Relaxed structures: Rb2GeF4Br2

Biaxial strain was applied to Rb2GeF4Br2 in the (100) plane. Positive strain is tensile. Indices refer to the conventional cell of the ordered crystal (I4/mmm). The atoms and the rest of the lattice relaxed, so that the only stress is the imposed one.

Rb2GeF4Br2 (I4/mmm), relaxed in PBEsol:
{"group": "I4/mmm", "cell": {"a": 7.072, "c": 8.953}, "sites": [["Br", "4e", 0, 0, 0.2756], ["F", "8i", 0, 0.2573, 0], ["Ge", "2a", 0, 0, 0], ["Rb", "4d", 0, 0.5, 0.25]]}

Rb2GeF4Br2 (I4/mmm), relaxed in r2SCAN+rVV10:
{"group": "I4/mmm", "cell": {"a": 7.006, "c": 8.835}, "sites": [["Br", "4e", 0, 0, 0.281], ["F", "8i", 0, 0.257, 0], ["Ge", "2a", 0, 0, 0], ["Rb", "4d", 0, 0.5, 0.25]]}

Rb2GeF4Br2 (I4/mmm), +0.75% biaxial strain in the (100) plane, relaxed in r2SCAN:
{"group": "Immm", "cell": {"a": 7.062, "b": 7.144, "c": 9.013}, "sites": [["Br", "4i", 0, 0, 0.2756], ["F", "4e", 0.2446, 0.5, 0.5], ["F", "4g", 0, 0.2526, 0], ["Ge", "2a", 0, 0, 0], ["Rb", "4j", 0, 0.5, 0.2488]]}

Rb2GeF4Br2 (I4/mmm), +0.75% biaxial strain in the (100) plane, relaxed in PBEsol:
{"group": "Immm", "cell": {"a": 7.041, "b": 7.125, "c": 9.02}, "sites": [["Br", "4i", 0, 0, 0.2737], ["F", "4e", 0.2415, 0.5, 0.5], ["F", "4g", 0, 0.2556, 0], ["Ge", "2a", 0, 0, 0], ["Rb", "4j", 0, 0.5, 0.2489]]}

Rb2GeF4Br2 (I4/mmm), +0.75% biaxial strain in the (100) plane, relaxed in r2SCAN+rVV10:
{"group": "Immm", "cell": {"a": 6.977, "b": 7.059, "c": 8.901}, "sites": [["Br", "4i", 0, 0, 0.2791], ["F", "4e", 0.2419, 0.5, 0.5], ["F", "4g", 0, 0.2552, 0], ["Ge", "2a", 0, 0, 0], ["Rb", "4j", 0, 0.5, 0.2487]]}

Rb2GeF4Br2 (I4/mmm), +1.5% biaxial strain in the (100) plane, relaxed in r2SCAN:
{"group": "Immm", "cell": {"a": 7.035, "b": 7.197, "c": 9.08}, "sites": [["Br", "4i", 0, 0, 0.2737], ["F", "4e", 0.2437, 0.5, 0.5], ["F", "4g", 0, 0.2509, 0], ["Ge", "2a", 0, 0, 0], ["Rb", "4j", 0, 0.5, 0.2478]]}

Rb2GeF4Br2 (I4/mmm), +1.5% biaxial strain in the (100) plane, relaxed in PBEsol:
{"group": "Immm", "cell": {"a": 7.013, "b": 7.178, "c": 9.088}, "sites": [["Br", "4i", 0, 0, 0.2718], ["F", "4e", 0.2406, 0.5, 0.5], ["F", "4g", 0, 0.2538, 0], ["Ge", "2a", 0, 0, 0], ["Rb", "4j", 0, 0.5, 0.2479]]}

Rb2GeF4Br2 (I4/mmm), +1.5% biaxial strain in the (100) plane, relaxed in r2SCAN+rVV10:
{"group": "Immm", "cell": {"a": 6.95, "b": 7.111, "c": 8.967}, "sites": [["Br", "4i", 0, 0, 0.2772], ["F", "4e", 0.2409, 0.5, 0.5], ["F", "4g", 0, 0.2535, 0], ["Ge", "2a", 0, 0, 0], ["Rb", "4j", 0, 0.5, 0.2476]]}

Rb2GeF4Br2 (I4/mmm), +2.25% biaxial strain in the (100) plane, relaxed in r2SCAN:
{"group": "Immm", "cell": {"a": 7.012, "b": 7.251, "c": 9.147}, "sites": [["Br", "4i", 0, 0, 0.2718], ["F", "4e", 0.2428, 0.5, 0.5], ["F", "4g", 0, 0.2491, 0], ["Ge", "2a", 0, 0, 0], ["Rb", "4j", 0, 0.5, 0.247]]}

Rb2GeF4Br2 (I4/mmm), +2.25% biaxial strain in the (100) plane, relaxed in PBEsol:
{"group": "Immm", "cell": {"a": 6.988, "b": 7.231, "c": 9.155}, "sites": [["Br", "4i", 0, 0, 0.2699], ["F", "4e", 0.2396, 0.5, 0.5], ["F", "4g", 0, 0.2521, 0], ["Ge", "2a", 0, 0, 0], ["Rb", "4j", 0, 0.5, 0.247]]}

Rb2GeF4Br2 (I4/mmm), +2.25% biaxial strain in the (100) plane, relaxed in r2SCAN+rVV10:
{"group": "Immm", "cell": {"a": 6.927, "b": 7.164, "c": 9.034}, "sites": [["Br", "4i", 0, 0, 0.2753], ["F", "4e", 0.24, 0.5, 0.5], ["F", "4g", 0, 0.2518, 0], ["Ge", "2a", 0, 0, 0], ["Rb", "4j", 0, 0.5, 0.2466]]}

Rb2GeF4Br2 (I4/mmm), +2.25% biaxial strain in the (100) plane, other dimensions held, relaxed in r2SCAN:
{"group": "Immm", "cell": {"a": 7.091, "b": 7.251, "c": 9.147}, "sites": [["Br", "4i", 0, 0, 0.2717], ["F", "4e", 0.2454, 0.5, 0.5], ["F", "4g", 0, 0.2492, 0], ["Ge", "2a", 0, 0, 0], ["Rb", "4j", 0, 0.5, 0.248]]}

Rb2GeF4Br2 (I4/mmm), +2.25% biaxial strain in the (100) plane, other dimensions held, relaxed in PBEsol:
{"group": "Immm", "cell": {"a": 7.072, "b": 7.231, "c": 9.155}, "sites": [["Br", "4i", 0, 0, 0.2698], ["F", "4e", 0.2425, 0.5, 0.5], ["F", "4g", 0, 0.2522, 0], ["Ge", "2a", 0, 0, 0], ["Rb", "4j", 0, 0.5, 0.2482]]}

Rb2GeF4Br2 (I4/mmm), +2.25% biaxial strain in the (100) plane, other dimensions held, relaxed in r2SCAN+rVV10:
{"group": "Immm", "cell": {"a": 7.006, "b": 7.164, "c": 9.034}, "sites": [["Br", "4i", 0, 0, 0.2752], ["F", "4e", 0.2427, 0.5, 0.5], ["F", "4g", 0, 0.2519, 0], ["Ge", "2a", 0, 0, 0], ["Rb", "4j", 0, 0.5, 0.2478]]}
